Relaxed structures from a DFT study of interstitial Co at the 30° Shockley partial in Si (Fd-3m)

They can include metastable forms and reference structures, such as a clean host or a free molecule. Learned potentials proposed many of the starting structures, and made any amorphous part.

The defect in the dipole's cell (CoSi576, charge +1, net moment 2 μB), relaxed in r2SCAN:
577
Lattice="20.5541 -18.8822 0.9265 19.5229 18.8822 -0.7957 0 0 15.3992" pbc="T T T"
Si 11.994 9.027 -0.314
Si 27.565 9.832 -0.263
Si 25.378 6.677 -0.17
Si 25.361 9.026 -0.181
Si 14.234 9.807 -0.199
Si 14.262 12.174 -0.179
Si 16.551 3.532 -0.08
Si 23.223 3.536 -0.065
Si 16.5 5.888 -0.147
Si 23.17 5.888 -0.12
Si 18.725 6.668 -0.118
Si 18.708 9.024 -0.135
Si 20.93 9.808 -0.131
Si 20.94 12.164 -0.104
Si 16.503 12.951 -0.114
Si 23.158 12.952 -0.131
Si 23.192 15.308 -0.066
Si 21.017 2.743 -0.04
Si 16.562 15.31 -0.042
Si 18.803 16.106 -0.018
Si 12.379 -0.409 0.142
Si 18.912 -0.397 0.088
Si 14.552 0.39 0.071
Si 21.116 0.389 0.068
Si 12.422 -2.776 0.267
Si 25.753 -2.768 0.262
Si 28.091 -6.661 0.41
Si 10.288 -6.03 0.435
Si 10.283 -3.722 0.436
Si 30.328 -5.847 0.512
Si 30.34 -3.457 0.456
Si 8.047 -6.719 0.556
Si 5.876 -2.77 0.67
Si 32.606 -2.726 0.825
Si 5.95 -0.39 0.848
Si 3.785 0.411 0.94
Si 39.554 -0.408 1.065
Si 37.365 0.399 1.116
Si 4.063 2.766 1.163
Si 6.331 3.531 1.243
Si 32.826 -0.382 1.25
Si 6.376 5.896 1.321
Si 33.133 3.613 1.417
Si 33.137 5.953 1.48
Si 8.626 6.647 1.521
Si 28.691 6.731 1.624
Si 28.688 9.069 1.634
Si 10.877 9.836 1.584
Si 9.185 -0.621 1.716
Si 10.949 2.695 1.682
Si 30.921 2.899 1.656
Si 13.136 5.879 1.684
Si 26.499 5.906 1.745
Si 15.358 9.029 1.74
Si 13.174 3.516 1.765
Si 26.538 3.553 1.817
Si 19.842 5.882 1.816
Si 15.368 6.667 1.763
Si 22.058 6.667 1.807
Si 22.038 9.02 1.791
Si 17.59 9.809 1.787
Si 24.253 9.804 1.754
Si 17.608 12.168 1.814
Si 24.254 12.152 1.776
Si 19.837 12.953 1.83
Si 17.68 2.745 1.868
Si 24.342 2.75 1.861
Si 19.896 3.528 1.875
Si 19.887 15.311 1.901
Si 22.112 16.108 1.883
Si 15.596 -0.398 2.045
Si 22.261 -0.403 1.987
Si 28.799 -0.392 1.958
Si 11.246 0.369 2.038
Si 17.802 0.393 2.01
Si 24.463 0.397 1.965
Si 17.969 -16.114 2.096
Si 20.193 -15.316 2.078
Si 20.176 -3.535 2.119
Si 15.726 -2.752 2.131
Si 22.394 -2.755 2.128
Si 20.241 -12.959 2.151
Si 15.826 -12.153 2.204
Si 22.471 -12.176 2.169
Si 15.822 -9.804 2.231
Si 22.488 -9.816 2.2
Si 18.039 -9.023 2.194
Si 24.721 -9.039 2.248
Si 18.015 -6.67 2.183
Si 24.71 -6.676 2.229
Si 13.571 -5.902 2.244
Si 20.233 -5.889 2.175
Si 13.527 -3.549 2.193
Si 26.905 -3.526 2.232
Si 30.893 0.611 2.22
Si 26.943 -5.891 2.308
Si 9.169 -2.881 2.327
Si 29.137 -2.715 2.307
Si 29.202 -9.853 2.407
Si 11.389 -9.058 2.35
Si 11.375 -6.72 2.372
Si 31.454 -6.664 2.471
Si 6.942 -5.952 2.501
Si 6.96 -3.614 2.546
Si 33.702 -5.909 2.662
Si 33.749 -3.545 2.737
Si 7.254 0.367 2.696
Si 36.014 -2.774 2.815
Si 2.716 -0.405 2.859
Si 0.526 0.401 2.91
Si 36.285 -0.418 3.028
Si 34.12 0.393 3.112
Si 7.476 2.708 3.151
Si 34.199 2.771 3.305
Si 32.03 6.721 3.425
Si 9.747 3.433 3.538
Si 29.778 3.716 3.548
Si 9.752 5.825 3.48
Si 29.792 6.027 3.546
Si 11.994 9.028 3.538
Si 11.988 6.648 3.582
Si 27.581 9.817 3.589
Si 14.318 2.737 3.732
Si 27.645 2.773 3.734
Si 16.495 5.884 3.704
Si 23.181 5.885 3.729
Si 18.721 6.666 3.733
Si 25.39 6.68 3.681
Si 18.707 9.023 3.714
Si 25.368 9.03 3.668
Si 14.232 9.812 3.653
Si 20.93 9.809 3.719
Si 14.255 12.181 3.676
Si 20.945 12.166 3.744
Si 16.496 12.954 3.741
Si 23.167 12.953 3.717
Si 21.025 2.743 3.809
Si 16.544 3.526 3.772
Si 23.232 3.532 3.787
Si 16.548 15.313 3.817
Si 23.214 15.311 3.779
Si 18.787 16.107 3.838
Si 18.954 -0.396 3.926
Si 25.527 -0.401 3.925
Si 21.158 0.391 3.911
Si 27.696 0.411 3.864
Si 21.276 -16.113 3.996
Si 16.885 -15.309 4.042
Si 23.518 -15.319 4.022
Si 19.057 -2.749 4.034
Si 12.226 -0.426 4.048
Si 14.44 0.388 3.953
Si 16.919 -12.953 4.111
Si 23.575 -12.96 4.097
Si 19.139 -12.168 4.085
Si 19.146 -9.812 4.116
Si 21.37 -9.031 4.122
Si 21.351 -6.675 4.108
Si 16.903 -5.889 4.109
Si 23.577 -5.898 4.138
Si 16.849 -3.537 4.056
Si 23.525 -3.543 4.074
Si 12.416 -2.772 4.124
Si 25.745 -2.748 4.118
Si 25.818 -12.187 4.163
Si 12.51 -9.829 4.245
Si 25.844 -9.819 4.187
Si 14.715 -9.025 4.165
Si 14.693 -6.676 4.157
Si 28.085 -9.042 4.304
Si 28.094 -6.662 4.259
Si 10.245 -5.91 4.293
Si 10.225 -3.549 4.3
Si 30.35 -3.456 4.3
Si 8.046 -6.719 4.408
Si 30.332 -5.845 4.355
Si 5.917 -2.79 4.513
Si 6.13 -0.428 4.635
Si 32.632 -2.739 4.656
Si 3.923 0.393 4.743
Si 30.925 0.612 4.725
Si 32.98 -0.406 5.003
Si 39.488 -0.406 4.952
Si 37.294 0.399 5.014
Si 4.082 2.757 5.002
Si 6.345 3.521 5.077
Si 6.385 5.889 5.162
Si 33.135 3.619 5.251
Si 33.142 5.956 5.325
Si 30.937 2.864 5.373
Si 8.631 6.646 5.366
Si 10.875 9.841 5.434
Si 10.922 2.682 5.547
Si 13.127 5.869 5.538
Si 28.698 6.723 5.51
Si 28.69 9.061 5.506
Si 13.158 3.502 5.62
Si 26.501 5.905 5.601
Si 15.361 6.66 5.613
Si 15.356 9.023 5.588
Si 22.038 9.018 5.639
Si 17.59 9.804 5.636
Si 24.252 9.801 5.604
Si 24.25 12.149 5.631
Si 28.991 -0.362 5.713
Si 17.686 2.746 5.715
Si 24.343 2.746 5.72
Si 19.901 3.528 5.723
Si 26.538 3.553 5.657
Si 19.846 5.882 5.663
Si 22.062 6.665 5.653
Si 17.612 12.164 5.66
Si 19.841 12.952 5.676
Si 19.894 15.31 5.742
Si 22.122 16.109 5.723
Si 17.831 0.394 5.832
Si 24.446 0.393 5.845
Si 20.182 -15.315 5.934
Si 15.634 -0.399 5.851
Si 22.25 -0.403 5.864
Si 17.953 -16.114 5.953
Si 20.236 -12.958 6.004
Si 22.466 -12.171 6.022
Si 18.04 -9.022 6.046
Si 18.014 -6.669 6.037
Si 20.232 -5.889 6.027
Si 13.534 -3.553 6.042
Si 20.176 -3.536 5.971
Si 15.732 -2.752 5.973
Si 22.393 -2.755 5.98
Si 11.089 0.35 5.988
Si 15.829 -12.15 6.05
Si 15.824 -9.801 6.081
Si 22.487 -9.812 6.051
Si 24.722 -9.034 6.1
Si 24.716 -6.67 6.078
Si 13.577 -5.905 6.086
Si 26.92 -3.513 6.074
Si 29.157 -2.695 6.146
Si 11.389 -9.063 6.175
Si 11.38 -6.727 6.172
Si 26.951 -5.881 6.154
Si 29.202 -9.853 6.256
Si 31.447 -6.658 6.324
Si 9.143 -2.871 6.305
Si 6.936 -5.956 6.356
Si 6.943 -3.619 6.425
Si 33.692 -5.901 6.521
Si 33.734 -3.532 6.602
Si 7.09 0.396 6.649
Si 35.995 -2.766 6.675
Si 2.775 -0.403 6.654
Si 0.582 0.401 6.717
Si 36.15 -0.4 6.924
Si 9.14 -0.618 6.96
Si 33.942 0.426 7.023
Si 7.447 2.726 7.021
Si 34.16 2.786 7.162
Si 9.745 5.83 7.334
Si 32.033 6.722 7.273
Si 9.732 3.442 7.394
Si 29.85 3.549 7.384
Si 29.836 5.91 7.389
Si 11.984 6.65 7.433
Si 11.993 9.03 7.386
Si 27.569 9.825 7.437
Si 25.383 6.675 7.531
Si 25.364 9.023 7.519
Si 14.233 9.808 7.5
Si 14.26 12.176 7.52
Si 14.332 2.737 7.578
Si 27.663 2.767 7.568
Si 16.552 3.532 7.62
Si 23.228 3.532 7.637
Si 16.501 5.888 7.553
Si 23.175 5.884 7.581
Si 18.726 6.668 7.581
Si 18.708 9.024 7.564
Si 20.931 9.808 7.568
Si 20.94 12.164 7.595
Si 16.502 12.952 7.585
Si 23.159 12.951 7.569
Si 23.193 15.307 7.633
Si 25.639 -0.398 7.742
Si 27.849 0.423 7.656
Si 21.021 2.741 7.661
Si 16.56 15.311 7.657
Si 18.802 16.107 7.682
Si 21.287 -16.113 7.838
Si 12.379 -0.409 7.841
Si 18.921 -0.397 7.789
Si 14.552 0.39 7.77
Si 21.128 0.388 7.772
Si 16.863 -15.314 7.898
Si 23.528 -15.321 7.861
Si 23.581 -12.962 7.94
Si 19.133 -12.17 7.937
Si 16.842 -3.534 7.908
Si 23.534 -3.536 7.921
Si 19.051 -2.749 7.885
Si 16.91 -12.956 7.963
Si 25.824 -12.193 8.007
Si 19.146 -9.813 7.966
Si 25.846 -9.823 8.034
Si 14.709 -9.028 8.016
Si 21.371 -9.03 7.972
Si 14.684 -6.679 8.01
Si 21.356 -6.673 7.958
Si 16.895 -5.888 7.96
Si 23.583 -5.893 7.987
Si 12.423 -2.776 7.966
Si 25.76 -2.747 7.962
Si 12.496 -9.814 8.095
Si 28.09 -6.661 8.109
Si 10.289 -6.032 8.135
Si 10.284 -3.723 8.135
Si 28.084 -9.042 8.153
Si 30.324 -5.837 8.211
Si 30.332 -3.445 8.155
Si 8.05 -6.725 8.255
Si 5.877 -2.77 8.369
Si 32.603 -2.72 8.527
Si 5.95 -0.389 8.546
Si 3.785 0.412 8.638
Si 39.55 -0.407 8.762
Si 37.359 0.4 8.811
Si 4.063 2.766 8.861
Si 6.332 3.531 8.943
Si 32.829 -0.378 8.964
Si 6.377 5.896 9.02
Si 33.12 3.614 9.131
Si 33.138 5.952 9.178
Si 8.626 6.648 9.221
Si 28.704 6.717 9.312
Si 28.692 9.057 9.334
Si 10.876 9.842 9.284
Si 9.185 -0.621 9.415
Si 10.95 2.695 9.382
Si 30.914 2.878 9.357
Si 13.136 5.879 9.383
Si 26.508 5.901 9.443
Si 15.358 9.029 9.439
Si 13.174 3.516 9.464
Si 26.549 3.549 9.494
Si 19.844 5.882 9.515
Si 15.368 6.667 9.462
Si 22.06 6.667 9.504
Si 22.039 9.019 9.49
Si 17.59 9.809 9.486
Si 24.254 9.802 9.453
Si 17.608 12.168 9.513
Si 24.254 12.151 9.476
Si 19.837 12.954 9.529
Si 17.681 2.745 9.568
Si 24.354 2.746 9.561
Si 19.899 3.528 9.574
Si 19.888 15.311 9.599
Si 22.112 16.109 9.582
Si 15.596 -0.399 9.744
Si 22.285 -0.4 9.689
Si 28.834 -0.377 9.674
Si 11.246 0.369 9.737
Si 17.802 0.392 9.707
Si 24.495 0.393 9.654
Si 17.963 -16.114 9.794
Si 20.189 -15.316 9.777
Si 20.181 -3.533 9.819
Si 15.726 -2.752 9.831
Si 22.4 -2.752 9.826
Si 20.24 -12.959 9.85
Si 15.825 -12.152 9.904
Si 22.47 -12.176 9.868
Si 15.824 -9.803 9.93
Si 22.487 -9.817 9.9
Si 18.04 -9.022 9.894
Si 24.72 -9.039 9.948
Si 18.017 -6.669 9.882
Si 24.71 -6.677 9.928
Si 13.572 -5.902 9.943
Si 20.235 -5.888 9.874
Si 13.528 -3.55 9.893
Si 26.906 -3.527 9.928
Si 30.9 0.613 9.935
Si 11.389 -9.06 10.048
Si 26.942 -5.891 10.007
Si 9.169 -2.881 10.027
Si 29.129 -2.705 10.013
Si 29.201 -9.851 10.106
Si 11.376 -6.722 10.071
Si 31.451 -6.656 10.17
Si 6.942 -5.953 10.198
Si 6.961 -3.614 10.244
Si 33.702 -5.908 10.362
Si 33.748 -3.544 10.434
Si 7.254 0.368 10.395
Si 36.015 -2.775 10.515
Si 2.715 -0.405 10.556
Si 0.525 0.401 10.607
Si 36.297 -0.42 10.731
Si 34.134 0.385 10.813
Si 7.476 2.708 10.851
Si 34.201 2.765 11.005
Si 32.032 6.722 11.123
Si 9.747 3.433 11.238
Si 9.753 5.825 11.18
Si 29.796 6.026 11.248
Si 11.994 9.029 11.236
Si 29.792 3.716 11.255
Si 11.988 6.648 11.281
Si 27.581 9.817 11.282
Si 14.318 2.737 11.431
Si 27.657 2.777 11.421
Si 16.495 5.884 11.403
Si 23.182 5.887 11.427
Si 18.721 6.666 11.431
Si 25.392 6.678 11.375
Si 18.707 9.023 11.413
Si 25.369 9.029 11.368
Si 14.232 9.811 11.352
Si 20.93 9.809 11.417
Si 14.256 12.18 11.375
Si 20.945 12.166 11.443
Si 16.497 12.952 11.441
Si 23.167 12.953 11.416
Si 21.029 2.744 11.508
Si 16.544 3.526 11.471
Si 23.237 3.533 11.481
Si 16.551 15.312 11.515
Si 23.214 15.311 11.478
Si 18.789 16.107 11.538
Si 18.953 -0.395 11.622
Si 25.549 -0.396 11.63
Si 21.156 0.391 11.6
Si 27.723 0.42 11.589
Si 21.276 -16.113 11.694
Si 16.885 -15.31 11.745
Si 23.518 -15.319 11.72
Si 19.057 -2.748 11.731
Si 12.226 -0.426 11.747
Si 14.439 0.387 11.651
Si 16.92 -12.954 11.81
Si 23.576 -12.96 11.796
Si 19.14 -12.168 11.785
Si 19.147 -9.812 11.816
Si 21.371 -9.03 11.821
Si 21.352 -6.674 11.808
Si 16.904 -5.889 11.808
Si 23.579 -5.896 11.838
Si 16.849 -3.537 11.755
Si 23.529 -3.54 11.774
Si 12.416 -2.772 11.823
Si 25.751 -2.745 11.815
Si 25.818 -12.186 11.863
Si 12.511 -9.828 11.944
Si 25.845 -9.818 11.886
Si 14.716 -9.025 11.865
Si 14.694 -6.676 11.857
Si 28.085 -9.04 12.004
Si 28.095 -6.659 11.958
Si 10.245 -5.91 11.992
Si 10.225 -3.549 11.999
Si 30.345 -3.444 12.003
Si 8.046 -6.719 12.106
Si 30.332 -5.837 12.059
Si 5.917 -2.789 12.211
Si 6.13 -0.427 12.334
Si 32.634 -2.74 12.357
Si 3.922 0.394 12.442
Si 30.97 0.606 12.399
Si 33.013 -0.412 12.715
Si 39.496 -0.407 12.653
Si 37.304 0.398 12.715
Si 4.082 2.758 12.701
Si 6.345 3.521 12.776
Si 6.385 5.889 12.861
Si 33.142 3.614 12.96
Si 33.143 5.953 13.021
Si 30.942 2.854 13.088
Si 8.631 6.646 13.066
Si 10.876 9.84 13.133
Si 10.922 2.681 13.246
Si 13.127 5.868 13.237
Si 28.688 6.737 13.196
Si 28.687 9.074 13.205
Si 13.158 3.501 13.319
Si 26.545 3.554 13.339
Si 26.497 5.906 13.302
Si 15.361 6.659 13.312
Si 15.357 9.022 13.287
Si 22.037 9.019 13.338
Si 17.59 9.804 13.335
Si 24.252 9.801 13.302
Si 24.249 12.15 13.33
Si 17.685 2.746 13.413
Si 24.344 2.753 13.42
Si 19.9 3.529 13.42
Si 19.845 5.883 13.362
Si 22.061 6.667 13.35
Si 17.613 12.163 13.36
Si 19.842 12.952 13.376
Si 19.895 15.31 13.442
Si 22.122 16.109 13.422
Si 15.632 -0.399 13.549
Si 29.052 -0.34 13.452
Si 17.828 0.394 13.528
Si 24.419 0.399 13.519
Si 20.186 -15.315 13.633
Si 22.231 -0.404 13.558
Si 17.96 -16.115 13.651
Si 20.237 -12.957 13.703
Si 15.83 -12.152 13.749
Si 22.467 -12.17 13.721
Si 22.489 -9.811 13.75
Si 18.04 -9.023 13.745
Si 18.014 -6.67 13.736
Si 20.231 -5.89 13.726
Si 13.534 -3.552 13.742
Si 20.173 -3.537 13.67
Si 15.732 -2.752 13.672
Si 22.39 -2.756 13.676
Si 11.089 0.35 13.688
Si 15.824 -9.803 13.78
Si 24.723 -9.032 13.799
Si 24.719 -6.668 13.777
Si 13.577 -5.904 13.785
Si 26.925 -3.507 13.772
Si 11.389 -9.061 13.872
Si 11.379 -6.724 13.871
Si 26.955 -5.878 13.854
Si 29.165 -2.685 13.866
Si 29.203 -9.853 13.955
Si 31.449 -6.659 14.022
Si 9.143 -2.87 14.004
Si 6.935 -5.955 14.054
Si 6.942 -3.618 14.123
Si 33.695 -5.903 14.221
Si 33.738 -3.535 14.3
Si 7.088 0.396 14.349
Si 35.999 -2.769 14.375
Si 2.777 -0.403 14.354
Si 0.585 0.4 14.419
Si 36.169 -0.405 14.628
Si 9.14 -0.618 14.66
Si 33.965 0.42 14.724
Si 7.446 2.726 14.721
Si 34.177 2.779 14.858
Si 9.745 5.83 15.033
Si 32.046 6.73 14.97
Si 9.731 3.442 15.094
Si 29.829 3.621 15.082
Si 29.83 5.973 15.088
Si 11.984 6.648 15.132
Co 29.836 1.271 15.337
Si 14.331 2.737 15.277
Si 27.634 2.782 15.28
Si 25.542 -0.428 15.43
Si 27.724 0.397 15.387
Si 21.29 -16.114 15.538
Si 16.875 -15.313 15.597
Si 23.53 -15.321 15.561
Si 23.581 -12.962 15.64
Si 19.134 -12.17 15.637
Si 16.841 -3.534 15.608
Si 23.522 -3.543 15.62
Si 19.049 -2.749 15.584
Si 16.912 -12.956 15.662
Si 25.824 -12.192 15.707
Si 19.146 -9.814 15.666
Si 25.846 -9.823 15.734
Si 14.711 -9.026 15.715
Si 21.371 -9.032 15.672
Si 14.683 -6.677 15.709
Si 21.353 -6.675 15.657
Si 16.895 -5.888 15.66
Si 23.58 -5.899 15.686
Si 12.496 -9.806 15.795
Si 28.085 -9.042 15.852
